Relaxed structures from a DFT study of an adlayer of atomic Cl on Ir(111)

They can include metastable forms and reference structures, such as a clean host or a free molecule. Learned potentials proposed many of the starting structures, and made any amorphous part.

A slab (Cl7Ir96), relaxed in rev-vdW-DF2 with the first 64 atoms held:
103
Lattice="10.9144 0 0 -5.4572 9.4522 0 0 0 27.5" pbc="T T F"
Ir 1.364 0.788 6
Ir 4.093 0.788 6
Ir 6.822 0.788 6
Ir 9.55 0.788 6
Ir 0 3.151 6
Ir 2.729 3.151 6
Ir 5.457 3.151 6
Ir 8.186 3.151 6
Ir -1.364 5.514 6
Ir 1.364 5.514 6
Ir 4.093 5.514 6
Ir 6.822 5.514 6
Ir -2.729 7.877 6
Ir 0 7.877 6
Ir 2.729 7.877 6
Ir 5.457 7.877 6
Ir 0 0 8.228
Ir 2.729 0 8.228
Ir 5.457 0 8.228
Ir 8.186 0 8.228
Ir -1.364 2.363 8.228
Ir 1.364 2.363 8.228
Ir 4.093 2.363 8.228
Ir 6.822 2.363 8.228
Ir -2.729 4.726 8.228
Ir 0 4.726 8.228
Ir 2.729 4.726 8.228
Ir 5.457 4.726 8.228
Ir -4.093 7.089 8.228
Ir -1.364 7.089 8.228
Ir 1.364 7.089 8.228
Ir 4.093 7.089 8.228
Ir 0 1.575 10.456
Ir 2.729 1.575 10.456
Ir 5.457 1.575 10.456
Ir 8.186 1.575 10.456
Ir -1.364 3.938 10.456
Ir 1.364 3.938 10.456
Ir 4.093 3.938 10.456
Ir 6.822 3.938 10.456
Ir -2.729 6.301 10.456
Ir 0 6.301 10.456
Ir 2.729 6.301 10.456
Ir 5.457 6.301 10.456
Ir -4.093 8.665 10.456
Ir -1.364 8.665 10.456
Ir 1.364 8.665 10.456
Ir 4.093 8.665 10.456
Ir 1.364 0.788 12.684
Ir 4.093 0.788 12.684
Ir 6.822 0.788 12.684
Ir 9.55 0.788 12.684
Ir 0 3.151 12.684
Ir 2.729 3.151 12.684
Ir 5.457 3.151 12.684
Ir 8.186 3.151 12.684
Ir -1.364 5.514 12.684
Ir 1.364 5.514 12.684
Ir 4.093 5.514 12.684
Ir 6.822 5.514 12.684
Ir -2.729 7.877 12.684
Ir 0 7.877 12.684
Ir 2.729 7.877 12.684
Ir 5.457 7.877 12.684
Ir 8.197 0.02 14.911
Ir -1.36 2.367 14.893
Ir 1.392 2.35 14.908
Ir 4.095 2.384 14.898
Ir 6.794 2.359 14.908
Ir -2.725 4.72 14.886
Ir 0.01 4.719 14.889
Ir -4.077 7.074 14.913
Ir -1.361 7.114 14.902
Ir 1.353 7.071 14.914
Ir 4.104 7.08 14.894
Ir -2.743 9.443 14.904
Ir 0.022 9.443 14.899
Ir 10.903 0.005 14.951
Ir 2.731 4.737 14.973
Ir 5.463 4.735 14.975
Ir -1.357 3.931 17.001
Ir 0.019 1.566 17.115
Ir 2.725 1.568 17.053
Ir 5.468 1.575 17.054
Ir 8.184 1.574 17.106
Ir 1.379 3.923 17.105
Ir 6.825 3.921 17.107
Ir -2.695 6.298 17.069
Ir 0.013 6.306 17.097
Ir 2.723 6.282 17.097
Ir 5.501 6.298 17.112
Ir -4.084 8.651 17.115
Ir -1.357 8.654 17.061
Ir 1.356 8.67 17.065
Ir 4.091 8.704 17.064
Ir 4.1 3.956 17.171
Cl 4.105 0.725 19.012
Cl 2.633 7.879 19.029
Cl 0.54 2.825 19.148
Cl 7.68 2.825 19.146
Cl -1.328 6 19.122
Cl 6.122 7.543 19.169
Cl 4.113 4.089 19.49

A slab (Cl10Ir96), relaxed in rev-vdW-DF2 with the first 64 atoms held:
106
Lattice="10.9144 0 0 -5.4572 9.4522 0 0 0 27.5" pbc="T T F"
Ir 1.364 0.788 6
Ir 4.093 0.788 6
Ir 6.822 0.788 6
Ir 9.55 0.788 6
Ir 0 3.151 6
Ir 2.729 3.151 6
Ir 5.457 3.151 6
Ir 8.186 3.151 6
Ir -1.364 5.514 6
Ir 1.364 5.514 6
Ir 4.093 5.514 6
Ir 6.822 5.514 6
Ir -2.729 7.877 6
Ir 0 7.877 6
Ir 2.729 7.877 6
Ir 5.457 7.877 6
Ir 0 0 8.228
Ir 2.729 0 8.228
Ir 5.457 0 8.228
Ir 8.186 0 8.228
Ir -1.364 2.363 8.228
Ir 1.364 2.363 8.228
Ir 4.093 2.363 8.228
Ir 6.822 2.363 8.228
Ir -2.729 4.726 8.228
Ir 0 4.726 8.228
Ir 2.729 4.726 8.228
Ir 5.457 4.726 8.228
Ir -4.093 7.089 8.228
Ir -1.364 7.089 8.228
Ir 1.364 7.089 8.228
Ir 4.093 7.089 8.228
Ir 0 1.575 10.456
Ir 2.729 1.575 10.456
Ir 5.457 1.575 10.456
Ir 8.186 1.575 10.456
Ir -1.364 3.938 10.456
Ir 1.364 3.938 10.456
Ir 4.093 3.938 10.456
Ir 6.822 3.938 10.456
Ir -2.729 6.301 10.456
Ir 0 6.301 10.456
Ir 2.729 6.301 10.456
Ir 5.457 6.301 10.456
Ir -4.093 8.665 10.456
Ir -1.364 8.665 10.456
Ir 1.364 8.665 10.456
Ir 4.093 8.665 10.456
Ir 1.364 0.788 12.684
Ir 4.093 0.788 12.684
Ir 6.822 0.788 12.684
Ir 9.55 0.788 12.684
Ir 0 3.151 12.684
Ir 2.729 3.151 12.684
Ir 5.457 3.151 12.684
Ir 8.186 3.151 12.684
Ir -1.364 5.514 12.684
Ir 1.364 5.514 12.684
Ir 4.093 5.514 12.684
Ir 6.822 5.514 12.684
Ir -2.729 7.877 12.684
Ir 0 7.877 12.684
Ir 2.729 7.877 12.684
Ir 5.457 7.877 12.684
Ir 8.206 0.001 14.883
Ir -1.353 2.356 14.948
Ir 4.095 2.357 14.944
Ir 6.825 2.368 14.893
Ir 0.009 4.709 14.883
Ir 2.725 4.708 14.887
Ir 5.463 4.723 14.891
Ir 8.184 4.721 14.893
Ir -4.087 7.091 14.944
Ir -1.37 7.102 14.886
Ir 1.371 7.086 14.939
Ir 4.107 7.101 14.886
Ir -0.014 9.451 14.886
Ir 0.012 0.002 14.982
Ir 2.724 0.003 14.979
Ir 1.369 2.352 14.983
Ir 5.455 1.589 17.048
Ir -2.741 6.298 17.048
Ir 0.028 6.309 17.048
Ir 2.716 6.309 17.05
Ir 1.372 8.637 17.048
Ir 8.201 1.589 17.053
Ir -1.369 3.919 17.053
Ir 4.11 3.917 17.054
Ir 6.83 3.933 17.144
Ir 1.372 3.962 17.136
Ir 5.485 6.298 17.054
Ir -1.329 8.645 17.141
Ir 4.076 8.646 17.136
Ir -0.013 1.583 17.176
Ir 2.755 1.582 17.175
Ir -4.085 8.639 17.175
Cl 6.825 0.84 18.923
Cl -1.407 5.485 18.924
Cl 4.146 5.483 18.924
Cl -0.348 1.776 19.427
Cl 3.111 1.787 19.422
Cl 1.372 4.309 19.426
Cl -4.085 8.227 19.422
Cl -1.036 8.475 19.431
Cl 3.776 8.473 19.426
Cl 6.834 3.931 19.469

A slab (Cl10Ir96), relaxed in rev-vdW-DF2 with the first 64 atoms held:
106
Lattice="10.9144 0 0 -5.4572 9.4522 0 0 0 27.5" pbc="T T F"
Ir 1.364 0.788 6
Ir 4.093 0.788 6
Ir 6.822 0.788 6
Ir 9.55 0.788 6
Ir 0 3.151 6
Ir 2.729 3.151 6
Ir 5.457 3.151 6
Ir 8.186 3.151 6
Ir -1.364 5.514 6
Ir 1.364 5.514 6
Ir 4.093 5.514 6
Ir 6.822 5.514 6
Ir -2.729 7.877 6
Ir 0 7.877 6
Ir 2.729 7.877 6
Ir 5.457 7.877 6
Ir 0 0 8.228
Ir 2.729 0 8.228
Ir 5.457 0 8.228
Ir 8.186 0 8.228
Ir -1.364 2.363 8.228
Ir 1.364 2.363 8.228
Ir 4.093 2.363 8.228
Ir 6.822 2.363 8.228
Ir -2.729 4.726 8.228
Ir 0 4.726 8.228
Ir 2.729 4.726 8.228
Ir 5.457 4.726 8.228
Ir -4.093 7.089 8.228
Ir -1.364 7.089 8.228
Ir 1.364 7.089 8.228
Ir 4.093 7.089 8.228
Ir 0 1.575 10.456
Ir 2.729 1.575 10.456
Ir 5.457 1.575 10.456
Ir 8.186 1.575 10.456
Ir -1.364 3.938 10.456
Ir 1.364 3.938 10.456
Ir 4.093 3.938 10.456
Ir 6.822 3.938 10.456
Ir -2.729 6.301 10.456
Ir 0 6.301 10.456
Ir 2.729 6.301 10.456
Ir 5.457 6.301 10.456
Ir -4.093 8.665 10.456
Ir -1.364 8.665 10.456
Ir 1.364 8.665 10.456
Ir 4.093 8.665 10.456
Ir 1.364 0.788 12.684
Ir 4.093 0.788 12.684
Ir 6.822 0.788 12.684
Ir 9.55 0.788 12.684
Ir 0 3.151 12.684
Ir 2.729 3.151 12.684
Ir 5.457 3.151 12.684
Ir 8.186 3.151 12.684
Ir -1.364 5.514 12.684
Ir 1.364 5.514 12.684
Ir 4.093 5.514 12.684
Ir 6.822 5.514 12.684
Ir -2.729 7.877 12.684
Ir 0 7.877 12.684
Ir 2.729 7.877 12.684
Ir 5.457 7.877 12.684
Ir 8.191 0.016 14.895
Ir -1.345 2.352 14.873
Ir 6.811 2.352 14.873
Ir -2.724 4.741 14.873
Ir -0.011 4.713 14.894
Ir 2.735 4.71 14.881
Ir 5.478 4.714 14.891
Ir 1.36 7.092 14.879
Ir 4.11 7.091 14.881
Ir 1.378 2.348 14.966
Ir 4.089 2.347 14.965
Ir -4.081 7.1 14.965
Ir -1.367 7.098 14.966
Ir -5.438 9.448 14.966
Ir -2.72 9.447 15.013
Ir -0.009 9.45 14.966
Ir 8.19 1.563 17.017
Ir -1.351 3.941 17.017
Ir 6.818 3.941 17.015
Ir 2.736 6.297 16.991
Ir -0.007 1.579 17.146
Ir 1.36 3.947 17.08
Ir 4.113 3.948 17.078
Ir 0.018 6.274 17.075
Ir 5.459 6.279 17.078
Ir 1.397 8.663 17.075
Ir 4.083 8.664 17.08
Ir 2.735 1.61 17.193
Ir 5.477 1.578 17.151
Ir -2.721 6.283 17.151
Ir -4.12 8.642 17.193
Ir -1.317 8.637 17.189
Cl 8.194 3.146 18.872
Cl 0.887 5.228 19.116
Cl 4.584 5.23 19.113
Cl 2.738 8.434 19.116
Cl -0.227 1.707 19.435
Cl 5.706 1.711 19.438
Cl 2.742 1.928 19.449
Cl -2.722 6.018 19.438
Cl -4.391 8.477 19.449
Cl -1.031 8.472 19.444

A slab (Cl10Ir96), relaxed in rev-vdW-DF2 with the first 64 atoms held:
106
Lattice="10.9144 0 0 -5.4572 9.4522 0 0 0 27.5" pbc="T T F"
Ir 1.364 0.788 6
Ir 4.093 0.788 6
Ir 6.822 0.788 6
Ir 9.55 0.788 6
Ir 0 3.151 6
Ir 2.729 3.151 6
Ir 5.457 3.151 6
Ir 8.186 3.151 6
Ir -1.364 5.514 6
Ir 1.364 5.514 6
Ir 4.093 5.514 6
Ir 6.822 5.514 6
Ir -2.729 7.877 6
Ir 0 7.877 6
Ir 2.729 7.877 6
Ir 5.457 7.877 6
Ir 0 0 8.228
Ir 2.729 0 8.228
Ir 5.457 0 8.228
Ir 8.186 0 8.228
Ir -1.364 2.363 8.228
Ir 1.364 2.363 8.228
Ir 4.093 2.363 8.228
Ir 6.822 2.363 8.228
Ir -2.729 4.726 8.228
Ir 0 4.726 8.228
Ir 2.729 4.726 8.228
Ir 5.457 4.726 8.228
Ir -4.093 7.089 8.228
Ir -1.364 7.089 8.228
Ir 1.364 7.089 8.228
Ir 4.093 7.089 8.228
Ir 0 1.575 10.456
Ir 2.729 1.575 10.456
Ir 5.457 1.575 10.456
Ir 8.186 1.575 10.456
Ir -1.364 3.938 10.456
Ir 1.364 3.938 10.456
Ir 4.093 3.938 10.456
Ir 6.822 3.938 10.456
Ir -2.729 6.301 10.456
Ir 0 6.301 10.456
Ir 2.729 6.301 10.456
Ir 5.457 6.301 10.456
Ir -4.093 8.665 10.456
Ir -1.364 8.665 10.456
Ir 1.364 8.665 10.456
Ir 4.093 8.665 10.456
Ir 1.364 0.788 12.684
Ir 4.093 0.788 12.684
Ir 6.822 0.788 12.684
Ir 9.55 0.788 12.684
Ir 0 3.151 12.684
Ir 2.729 3.151 12.684
Ir 5.457 3.151 12.684
Ir 8.186 3.151 12.684
Ir -1.364 5.514 12.684
Ir 1.364 5.514 12.684
Ir 4.093 5.514 12.684
Ir 6.822 5.514 12.684
Ir -2.729 7.877 12.684
Ir 0 7.877 12.684
Ir 2.729 7.877 12.684
Ir 5.457 7.877 12.684
Ir -1.357 2.364 14.945
Ir 1.36 2.375 14.887
Ir 4.101 2.359 14.94
Ir 6.837 2.374 14.888
Ir 2.717 4.724 14.887
Ir 5.478 4.727 14.884
Ir -4.08 7.081 14.949
Ir 1.367 7.082 14.945
Ir 4.098 7.093 14.894
Ir -2.719 9.434 14.883
Ir -0.002 9.433 14.887
Ir 2.735 9.449 14.892
Ir 5.456 9.446 14.894
Ir -2.716 4.727 14.984
Ir -0.003 4.728 14.979
Ir -1.358 7.078 14.984
Ir -0.011 1.571 17.05
Ir 2.759 1.581 17.05
Ir 4.103 3.91 17.05
Ir 2.727 6.314 17.05
Ir 5.446 1.582 17.051
Ir 8.215 1.571 17.057
Ir 1.401 3.917 17.142
Ir 6.807 3.919 17.138
Ir 5.474 6.315 17.055
Ir -4.096 8.644 17.055
Ir 1.382 8.641 17.056
Ir -1.355 8.687 17.137
Ir 4.103 8.659 17.146
Ir -1.354 3.912 17.176
Ir -2.741 6.309 17.178
Ir 0.028 6.306 17.177
Cl 1.322 0.757 18.924
Cl 6.877 0.755 18.925
Cl 4.099 5.565 18.925
Cl -1.354 3.504 19.423
Cl 1.697 3.745 19.431
Cl 6.503 3.744 19.427
Cl -3.068 6.496 19.43
Cl 0.381 6.509 19.424
Cl -1.356 9.036 19.427
Cl 4.105 8.657 19.47

A slab (Cl10Ir96), relaxed in rev-vdW-DF2 with the first 64 atoms held:
106
Lattice="10.9144 0 0 -5.4572 9.4522 0 0 0 27.5" pbc="T T F"
Ir 1.364 0.788 6
Ir 4.093 0.788 6
Ir 6.822 0.788 6
Ir 9.55 0.788 6
Ir 0 3.151 6
Ir 2.729 3.151 6
Ir 5.457 3.151 6
Ir 8.186 3.151 6
Ir -1.364 5.514 6
Ir 1.364 5.514 6
Ir 4.093 5.514 6
Ir 6.822 5.514 6
Ir -2.729 7.877 6
Ir 0 7.877 6
Ir 2.729 7.877 6
Ir 5.457 7.877 6
Ir 0 0 8.228
Ir 2.729 0 8.228
Ir 5.457 0 8.228
Ir 8.186 0 8.228
Ir -1.364 2.363 8.228
Ir 1.364 2.363 8.228
Ir 4.093 2.363 8.228
Ir 6.822 2.363 8.228
Ir -2.729 4.726 8.228
Ir 0 4.726 8.228
Ir 2.729 4.726 8.228
Ir 5.457 4.726 8.228
Ir -4.093 7.089 8.228
Ir -1.364 7.089 8.228
Ir 1.364 7.089 8.228
Ir 4.093 7.089 8.228
Ir 0 1.575 10.456
Ir 2.729 1.575 10.456
Ir 5.457 1.575 10.456
Ir 8.186 1.575 10.456
Ir -1.364 3.938 10.456
Ir 1.364 3.938 10.456
Ir 4.093 3.938 10.456
Ir 6.822 3.938 10.456
Ir -2.729 6.301 10.456
Ir 0 6.301 10.456
Ir 2.729 6.301 10.456
Ir 5.457 6.301 10.456
Ir -4.093 8.665 10.456
Ir -1.364 8.665 10.456
Ir 1.364 8.665 10.456
Ir 4.093 8.665 10.456
Ir 1.364 0.788 12.684
Ir 4.093 0.788 12.684
Ir 6.822 0.788 12.684
Ir 9.55 0.788 12.684
Ir 0 3.151 12.684
Ir 2.729 3.151 12.684
Ir 5.457 3.151 12.684
Ir 8.186 3.151 12.684
Ir -1.364 5.514 12.684
Ir 1.364 5.514 12.684
Ir 4.093 5.514 12.684
Ir 6.822 5.514 12.684
Ir -2.729 7.877 12.684
Ir 0 7.877 12.684
Ir 2.729 7.877 12.684
Ir 5.457 7.877 12.684
Ir 5.445 0.011 14.899
Ir 8.183 0.006 14.928
Ir -1.341 2.35 14.885
Ir 6.816 2.357 14.878
Ir -2.727 4.734 14.878
Ir -0.006 4.726 14.928
Ir 2.733 4.71 14.903
Ir 5.477 4.715 14.895
Ir -1.38 7.094 14.899
Ir 1.373 7.084 14.854
Ir 4.109 7.093 14.904
Ir 0.01 -0.001 14.976
Ir 2.717 0.007 14.983
Ir 1.37 2.354 14.976
Ir 4.085 2.356 14.964
Ir -4.09 7.1 14.964
Ir 8.19 1.549 17.041
Ir -1.34 3.948 17.041
Ir 6.828 3.935 17.013
Ir 0.003 6.286 17.04
Ir 2.73 6.301 17.03
Ir 1.38 8.67 17.04
Ir 5.481 1.569 17.147
Ir 4.12 3.95 17.089
Ir 1.366 3.971 17.111
Ir -2.711 6.284 17.147
Ir 5.461 6.273 17.089
Ir 4.066 8.647 17.111
Ir -1.37 8.668 17.071
Ir -0.005 1.578 17.163
Ir 2.746 1.596 17.194
Ir -4.102 8.639 17.194
Cl 8.206 3.139 18.895
Cl -0.028 7.893 18.958
Cl 4.862 5.07 19.126
Cl 1.406 4.716 19.32
Cl 3.441 8.241 19.32
Cl 5.726 1.54 19.447
Cl -0.175 1.676 19.444
Cl -2.563 6.086 19.447
Cl 2.823 1.734 19.456
Cl -4.184 8.503 19.456

A slab (Cl11Ir96), relaxed in rev-vdW-DF2 with the first 64 atoms held:
107
Lattice="10.9144 0 0 -5.4572 9.4522 0 0 0 27.5" pbc="T T F"
Ir 1.364 0.788 6
Ir 4.093 0.788 6
Ir 6.822 0.788 6
Ir 9.55 0.788 6
Ir 0 3.151 6
Ir 2.729 3.151 6
Ir 5.457 3.151 6
Ir 8.186 3.151 6
Ir -1.364 5.514 6
Ir 1.364 5.514 6
Ir 4.093 5.514 6
Ir 6.822 5.514 6
Ir -2.729 7.877 6
Ir 0 7.877 6
Ir 2.729 7.877 6
Ir 5.457 7.877 6
Ir 0 0 8.228
Ir 2.729 0 8.228
Ir 5.457 0 8.228
Ir 8.186 0 8.228
Ir -1.364 2.363 8.228
Ir 1.364 2.363 8.228
Ir 4.093 2.363 8.228
Ir 6.822 2.363 8.228
Ir -2.729 4.726 8.228
Ir 0 4.726 8.228
Ir 2.729 4.726 8.228
Ir 5.457 4.726 8.228
Ir -4.093 7.089 8.228
Ir -1.364 7.089 8.228
Ir 1.364 7.089 8.228
Ir 4.093 7.089 8.228
Ir 0 1.575 10.456
Ir 2.729 1.575 10.456
Ir 5.457 1.575 10.456
Ir 8.186 1.575 10.456
Ir -1.364 3.938 10.456
Ir 1.364 3.938 10.456
Ir 4.093 3.938 10.456
Ir 6.822 3.938 10.456
Ir -2.729 6.301 10.456
Ir 0 6.301 10.456
Ir 2.729 6.301 10.456
Ir 5.457 6.301 10.456
Ir -4.093 8.665 10.456
Ir -1.364 8.665 10.456
Ir 1.364 8.665 10.456
Ir 4.093 8.665 10.456
Ir 1.364 0.788 12.684
Ir 4.093 0.788 12.684
Ir 6.822 0.788 12.684
Ir 9.55 0.788 12.684
Ir 0 3.151 12.684
Ir 2.729 3.151 12.684
Ir 5.457 3.151 12.684
Ir 8.186 3.151 12.684
Ir -1.364 5.514 12.684
Ir 1.364 5.514 12.684
Ir 4.093 5.514 12.684
Ir 6.822 5.514 12.684
Ir -2.729 7.877 12.684
Ir 0 7.877 12.684
Ir 2.729 7.877 12.684
Ir 5.457 7.877 12.684
Ir 5.451 0.001 14.895
Ir 8.202 0.002 14.894
Ir -1.351 2.355 14.949
Ir 4.094 2.355 14.944
Ir 6.827 2.368 14.892
Ir 0.006 4.71 14.894
Ir 2.732 4.71 14.896
Ir 5.467 4.72 14.889
Ir 8.184 4.719 14.892
Ir -4.085 7.092 14.944
Ir -1.368 7.094 14.895
Ir 1.372 7.084 14.927
Ir 4.108 7.094 14.896
Ir 0.014 0.002 14.972
Ir 2.727 0.001 14.966
Ir 1.37 2.35 14.972
Ir 0.014 6.301 17.047
Ir 2.735 6.298 17.05
Ir 1.372 8.652 17.047
Ir 5.456 1.597 17.056
Ir 8.201 1.595 17.06
Ir -1.374 3.915 17.06
Ir 1.374 3.946 17.14
Ir 4.121 3.911 17.06
Ir 6.834 3.931 17.142
Ir -2.748 6.291 17.055
Ir 5.495 6.291 17.06
Ir -1.342 8.651 17.145
Ir 4.091 8.652 17.14
Ir -0.012 1.582 17.171
Ir 2.758 1.579 17.168
Ir -4.082 8.637 17.168
Cl 6.831 0.964 18.973
Cl -1.512 5.418 18.973
Cl 4.256 5.42 18.97
Cl 1.378 7.082 19.012
Cl -0.332 1.767 19.426
Cl 3.111 1.781 19.418
Cl 1.375 4.154 19.434
Cl -4.08 8.229 19.418
Cl -1.161 8.547 19.436
Cl 3.912 8.548 19.434
Cl 6.838 3.93 19.471

A slab (Cl11Ir96), relaxed in rev-vdW-DF2 with the first 64 atoms held:
107
Lattice="10.9144 0 0 -5.4572 9.4522 0 0 0 27.5" pbc="T T F"
Ir 1.364 0.788 6
Ir 4.093 0.788 6
Ir 6.822 0.788 6
Ir 9.55 0.788 6
Ir 0 3.151 6
Ir 2.729 3.151 6
Ir 5.457 3.151 6
Ir 8.186 3.151 6
Ir -1.364 5.514 6
Ir 1.364 5.514 6
Ir 4.093 5.514 6
Ir 6.822 5.514 6
Ir -2.729 7.877 6
Ir 0 7.877 6
Ir 2.729 7.877 6
Ir 5.457 7.877 6
Ir 0 0 8.228
Ir 2.729 0 8.228
Ir 5.457 0 8.228
Ir 8.186 0 8.228
Ir -1.364 2.363 8.228
Ir 1.364 2.363 8.228
Ir 4.093 2.363 8.228
Ir 6.822 2.363 8.228
Ir -2.729 4.726 8.228
Ir 0 4.726 8.228
Ir 2.729 4.726 8.228
Ir 5.457 4.726 8.228
Ir -4.093 7.089 8.228
Ir -1.364 7.089 8.228
Ir 1.364 7.089 8.228
Ir 4.093 7.089 8.228
Ir 0 1.575 10.456
Ir 2.729 1.575 10.456
Ir 5.457 1.575 10.456
Ir 8.186 1.575 10.456
Ir -1.364 3.938 10.456
Ir 1.364 3.938 10.456
Ir 4.093 3.938 10.456
Ir 6.822 3.938 10.456
Ir -2.729 6.301 10.456
Ir 0 6.301 10.456
Ir 2.729 6.301 10.456
Ir 5.457 6.301 10.456
Ir -4.093 8.665 10.456
Ir -1.364 8.665 10.456
Ir 1.364 8.665 10.456
Ir 4.093 8.665 10.456
Ir 1.364 0.788 12.684
Ir 4.093 0.788 12.684
Ir 6.822 0.788 12.684
Ir 9.55 0.788 12.684
Ir 0 3.151 12.684
Ir 2.729 3.151 12.684
Ir 5.457 3.151 12.684
Ir 8.186 3.151 12.684
Ir -1.364 5.514 12.684
Ir 1.364 5.514 12.684
Ir 4.093 5.514 12.684
Ir 6.822 5.514 12.684
Ir -2.729 7.877 12.684
Ir 0 7.877 12.684
Ir 2.729 7.877 12.684
Ir 5.457 7.877 12.684
Ir 5.45 0.002 14.895
Ir 8.201 0.004 14.894
Ir -1.351 2.356 14.948
Ir 4.093 2.356 14.944
Ir 6.826 2.369 14.892
Ir 0.006 4.712 14.894
Ir 2.731 4.712 14.896
Ir 5.466 4.722 14.889
Ir 8.183 4.72 14.892
Ir -4.086 7.093 14.944
Ir -1.369 7.095 14.896
Ir 1.372 7.086 14.927
Ir 4.108 7.095 14.896
Ir 0.013 0.003 14.972
Ir 2.726 0.002 14.966
Ir 1.369 2.352 14.972
Ir 0.013 6.303 17.047
Ir 2.734 6.3 17.05
Ir 1.371 8.655 17.047
Ir 5.455 1.598 17.056
Ir 8.2 1.596 17.06
Ir -1.375 3.918 17.061
Ir 1.373 3.948 17.14
Ir 4.12 3.913 17.06
Ir 6.833 3.933 17.142
Ir -2.748 6.293 17.056
Ir 5.494 6.292 17.06
Ir -1.343 8.653 17.144
Ir 4.09 8.654 17.14
Ir -0.013 1.584 17.172
Ir 2.757 1.581 17.168
Ir -4.083 8.639 17.168
Cl 6.829 0.966 18.973
Cl -1.516 5.419 18.974
Cl 4.254 5.422 18.969
Cl 1.373 7.083 19.012
Cl -0.331 1.768 19.426
Cl 3.109 1.784 19.418
Cl 1.373 4.156 19.434
Cl -4.082 8.23 19.418
Cl -1.163 8.55 19.435
Cl 3.909 8.55 19.434
Cl 6.834 3.93 19.471

A slab (Cl11Ir96), relaxed in rev-vdW-DF2 with the first 64 atoms held:
107
Lattice="10.9144 0 0 -5.4572 9.4522 0 0 0 27.5" pbc="T T F"
Ir 1.364 0.788 6
Ir 4.093 0.788 6
Ir 6.822 0.788 6
Ir 9.55 0.788 6
Ir 0 3.151 6
Ir 2.729 3.151 6
Ir 5.457 3.151 6
Ir 8.186 3.151 6
Ir -1.364 5.514 6
Ir 1.364 5.514 6
Ir 4.093 5.514 6
Ir 6.822 5.514 6
Ir -2.729 7.877 6
Ir 0 7.877 6
Ir 2.729 7.877 6
Ir 5.457 7.877 6
Ir 0 0 8.228
Ir 2.729 0 8.228
Ir 5.457 0 8.228
Ir 8.186 0 8.228
Ir -1.364 2.363 8.228
Ir 1.364 2.363 8.228
Ir 4.093 2.363 8.228
Ir 6.822 2.363 8.228
Ir -2.729 4.726 8.228
Ir 0 4.726 8.228
Ir 2.729 4.726 8.228
Ir 5.457 4.726 8.228
Ir -4.093 7.089 8.228
Ir -1.364 7.089 8.228
Ir 1.364 7.089 8.228
Ir 4.093 7.089 8.228
Ir 0 1.575 10.456
Ir 2.729 1.575 10.456
Ir 5.457 1.575 10.456
Ir 8.186 1.575 10.456
Ir -1.364 3.938 10.456
Ir 1.364 3.938 10.456
Ir 4.093 3.938 10.456
Ir 6.822 3.938 10.456
Ir -2.729 6.301 10.456
Ir 0 6.301 10.456
Ir 2.729 6.301 10.456
Ir 5.457 6.301 10.456
Ir -4.093 8.665 10.456
Ir -1.364 8.665 10.456
Ir 1.364 8.665 10.456
Ir 4.093 8.665 10.456
Ir 1.364 0.788 12.684
Ir 4.093 0.788 12.684
Ir 6.822 0.788 12.684
Ir 9.55 0.788 12.684
Ir 0 3.151 12.684
Ir 2.729 3.151 12.684
Ir 5.457 3.151 12.684
Ir 8.186 3.151 12.684
Ir -1.364 5.514 12.684
Ir 1.364 5.514 12.684
Ir 4.093 5.514 12.684
Ir 6.822 5.514 12.684
Ir -2.729 7.877 12.684
Ir 0 7.877 12.684
Ir 2.729 7.877 12.684
Ir 5.457 7.877 12.684
Ir 5.451 0.001 14.896
Ir 8.202 0.003 14.894
Ir -1.351 2.355 14.949
Ir 4.094 2.355 14.944
Ir 6.827 2.369 14.892
Ir 0.006 4.711 14.894
Ir 2.732 4.71 14.896
Ir 5.467 4.721 14.889
Ir 8.184 4.719 14.892
Ir -4.085 7.092 14.944
Ir -1.368 7.094 14.896
Ir 1.372 7.085 14.927
Ir 4.108 7.094 14.896
Ir 0.013 0.002 14.971
Ir 2.727 0.001 14.966
Ir 1.369 2.351 14.971
Ir 0.013 6.301 17.047
Ir 1.371 8.653 17.047
Ir 5.456 1.597 17.056
Ir 8.2 1.595 17.061
Ir -1.374 3.916 17.061
Ir 1.373 3.947 17.14
Ir 4.12 3.911 17.06
Ir 6.833 3.932 17.142
Ir -2.748 6.292 17.056
Ir 2.735 6.298 17.05
Ir 5.494 6.291 17.06
Ir -1.342 8.652 17.145
Ir 4.09 8.652 17.14
Ir -0.013 1.583 17.172
Ir 2.757 1.58 17.168
Ir -4.082 8.637 17.168
Cl 6.83 0.965 18.973
Cl -1.514 5.418 18.973
Cl 4.254 5.421 18.969
Cl 1.375 7.083 19.013
Cl -0.33 1.766 19.426
Cl 3.113 1.784 19.418
Cl 1.373 4.154 19.434
Cl -4.081 8.227 19.418
Cl -1.163 8.548 19.436
Cl 3.911 8.549 19.434
Cl 6.835 3.931 19.471
